Relaxed point defects in AlGa3Cu4Te8 (P-4m2)

Each is one defect in a periodic cell, named by the atoms that it adds and removes. Nearby atoms may have rearranged, and its site needn't be the most stable one. Unless it was free, the lattice is the bulk crystal's, which may come from another functional.

One interstitial H atom (Al3Cu12Ga9HTe24, charge +1), loosely relaxed in r2SCAN+rVV10:
49
Lattice="0 -8.4597 -6.0188 8.4597 0 -6.0188 8.4597 -8.4597 6.0188" pbc="T T T"
Te 6.353 -8.479 -10.471
Cu 10.582 -10.55 -9.054
Te 8.469 -10.579 -7.627
Te 8.436 -6.351 -7.604
Ga 12.676 -12.701 -6.054
Ga 4.321 -4.256 -6.092
Ga 4.24 -8.465 -6.035
Al 8.457 -8.48 -6.032
Ga 12.682 -8.488 -6.039
Ga 8.475 -4.244 -6.013
Te 10.568 -12.71 -4.46
Te 2.116 -8.413 -4.453
Te 2.117 -4.339 -4.513
Te 6.347 -12.686 -4.443
Te 14.781 -12.696 -4.441
Te 6.345 -8.473 -4.445
Te 10.571 -8.468 -4.449
Te 6.356 -4.235 -4.429
Te 10.581 -4.215 -4.431
Cu 14.807 -14.816 -3.053
Cu 10.574 -10.601 -3.054
Cu 10.575 -14.781 -2.994
Cu 6.344 -10.586 -3.016
Cu 14.795 -10.587 -3.028
Cu 6.354 -6.357 -3.034
Cu 10.581 -6.345 -3.037
Cu 6.349 -2.126 -3.021
Cu 2.126 -6.393 -2.9
Te 8.44 -14.83 -1.626
Te 12.709 -14.829 -1.63
Te 4.232 -10.584 -1.619
Te 8.472 -10.584 -1.611
Te 12.679 -10.59 -1.623
Te 4.271 -6.353 -1.585
Te 8.47 -6.354 -1.614
Te 12.692 -6.353 -1.626
Te 4.247 -2.13 -1.598
Ga 8.367 -12.714 -0.068
Al 8.424 -8.465 -0.035
Ga 12.722 -8.465 -0.049
Ga 4.229 -4.247 0.003
Ga 8.448 -4.241 -0.025
H 10.561 -10.93 1.518
Te 10.574 -8.415 1.544
Te 6.337 -8.474 1.57
Cu 10.58 -10.522 3.035
Cu 6.328 -6.348 2.968
Te 8.447 -10.59 4.422
Al 8.459 -8.465 6

One interstitial H atom (Al3Cu12Ga9HTe24, charge -1), loosely relaxed in r2SCAN+rVV10:
49
Lattice="0 -8.4597 -6.0188 8.4597 0 -6.0188 8.4597 -8.4597 6.0188" pbc="T T T"
Te 6.278 -8.451 -10.433
Cu 10.604 -10.606 -9.05
Te 8.486 -10.562 -7.633
Te 8.482 -6.316 -7.648
Ga 12.745 -12.687 -6.052
Al 8.497 -8.43 -6.054
Ga 8.475 -4.147 -6.089
Ga 4.268 -8.472 -6.013
Ga 4.228 -4.212 -6.003
Te 6.355 -12.638 -4.475
Te 10.62 -12.641 -4.49
Te 6.377 -4.234 -4.457
Te 10.587 -4.236 -4.469
Te 14.781 -12.679 -4.374
Te 2.214 -8.458 -4.396
Te 6.406 -8.474 -4.447
Te 10.593 -8.478 -4.446
Te 2.168 -4.194 -4.359
Cu 10.671 -14.787 -3.152
Cu 14.741 -14.804 -2.967
Cu 6.448 -10.571 -2.974
Cu 10.54 -10.582 -2.971
Cu 14.9 -10.545 -2.961
Cu 2.213 -6.333 -2.976
Cu 6.386 -6.346 -3.043
Cu 10.615 -6.345 -3.045
Cu 6.356 -2.133 -3.028
Te 8.474 -14.817 -1.888
Te 12.657 -14.799 -1.552
Te 4.274 -10.591 -1.645
Te 12.719 -10.593 -1.637
Te 8.5 -6.36 -1.616
Te 4.308 -6.349 -1.573
Te 12.732 -6.349 -1.629
Te 4.238 -2.101 -1.623
Te 8.491 -10.739 -1.47
Al 8.482 -8.544 -0.096
Ga 4.243 -8.494 -0.03
Ga 12.696 -8.485 -0.048
Ga 4.245 -4.209 -0.029
Ga 8.482 -4.238 -0.032
Al 8.482 -16.416 0.204
Ga 8.482 -13.286 0.237
H 8.502 -14.88 1.024
Te 6.369 -8.499 1.517
Te 10.585 -8.476 1.523
Cu 6.285 -6.344 2.842
Cu 10.512 -10.522 3.069
Te 8.475 -10.375 4.582

One interstitial H atom (Al6Cu24Ga18HTe48, atomic moments summing to 0.8 μB), relaxed in r2SCAN+rVV10:
97
Lattice="-8.4597 8.4597 6.0188 -8.4597 -8.4597 6.0188 8.4597 8.4597 12.0375" pbc="T T T"
Te -2.104 0.008 1.572
Cu -2.231 2.157 2.926
Cu -2.155 -2.118 2.983
Te -4.238 -2.098 4.426
Te -4.271 2.1 4.413
Te -0.18 2.303 4.409
Ga -4.287 -4.2 6.032
Al -8.431 -0.002 6.012
Ga -4.218 4.223 5.978
Ga -8.39 -4.218 6.051
Ga -4.12 0.001 6.051
Ga -0.045 4.311 6.051
Te -1.909 -0.001 7.432
Te -10.579 -4.193 7.564
Te -6.313 -0.067 7.582
Te -10.56 0.011 7.585
Te -6.329 4.143 7.567
Te -10.576 4.233 7.594
Te -2.155 4.25 7.637
Te 2.108 4.247 7.594
Te -6.348 8.391 7.573
Te -6.335 -4.418 7.666
Cu -2.122 -2.03 8.942
Cu -2.114 2.036 8.928
Cu -6.341 -2.223 8.955
Cu -10.563 -2.104 9.017
Cu -6.333 2.042 9.009
Cu -10.565 2.124 9.017
Cu -6.361 6.227 8.965
Cu -2.162 6.368 9.044
Cu 2.114 6.352 9.017
Cu 2.1 2.168 9.054
Cu -6.392 9.84 9.667
Te -12.678 -2.104 10.428
Te -8.439 -2.076 10.436
Te -4.224 -2.105 10.392
Te -12.676 2.146 10.431
Te -8.447 2.106 10.439
Te -4.207 2.106 10.396
Te -0.033 2.123 10.434
Te -8.488 6.258 10.384
Te -0.013 6.359 10.432
Te 4.23 6.353 10.43
Te -4.272 6.37 10.452
Te -4.154 10.587 10.501
H -6.509 8.51 10.682
Al -7.912 8.528 11.633
Ga -4.223 -4.185 12.028
Ga -12.69 0.025 12.007
Al -8.465 0.012 12.028
Ga -4.233 0.001 11.99
Al 0.001 0.007 12.017
Ga -8.488 4.224 12.027
Ga -4.234 4.229 11.991
Ga -0.01 4.236 12.028
Ga 4.231 4.242 12.032
Al 0.023 8.47 12.02
Ga 4.247 8.473 12.014
Ga -4.209 8.472 12.102
Te -10.582 0.012 13.614
Te -6.343 0.008 13.603
Te -2.118 0.008 13.598
Te -6.351 4.236 13.599
Te -2.132 4.24 13.61
Te 2.11 4.244 13.62
Te -10.597 4.253 13.615
Te -2.051 8.452 13.64
Te 2.129 8.468 13.605
Te -2.115 12.707 13.631
Te -6.304 8.484 13.714
Cu -2.11 -2.101 15.041
Cu -10.556 2.141 15.018
Cu -6.332 2.129 15.02
Cu -2.111 2.126 15.02
Cu 2.126 2.129 15.041
Cu -2.11 6.336 15.045
Cu 2.119 6.354 15.041
Cu -2.126 10.584 15.032
Cu 2.086 10.587 15.023
Cu -6.359 6.323 15.055
Te -4.223 2.127 16.44
Te -8.49 6.354 16.449
Te -4.234 6.354 16.439
Te -8.444 2.125 16.455
Te 0 2.132 16.457
Te 0.009 6.342 16.472
Te -4.231 10.599 16.456
Te -0.015 10.571 16.46
Te 0.008 14.821 16.46
Al 0.01 0.021 18.037
Ga -4.224 4.247 18.025
Ga -4.224 8.471 18.034
Ga 0.004 12.692 18.044
Ga -8.461 4.246 18.051
Te -6.337 4.245 19.632
Te -6.346 8.476 19.625
Cu -6.333 6.356 21.052
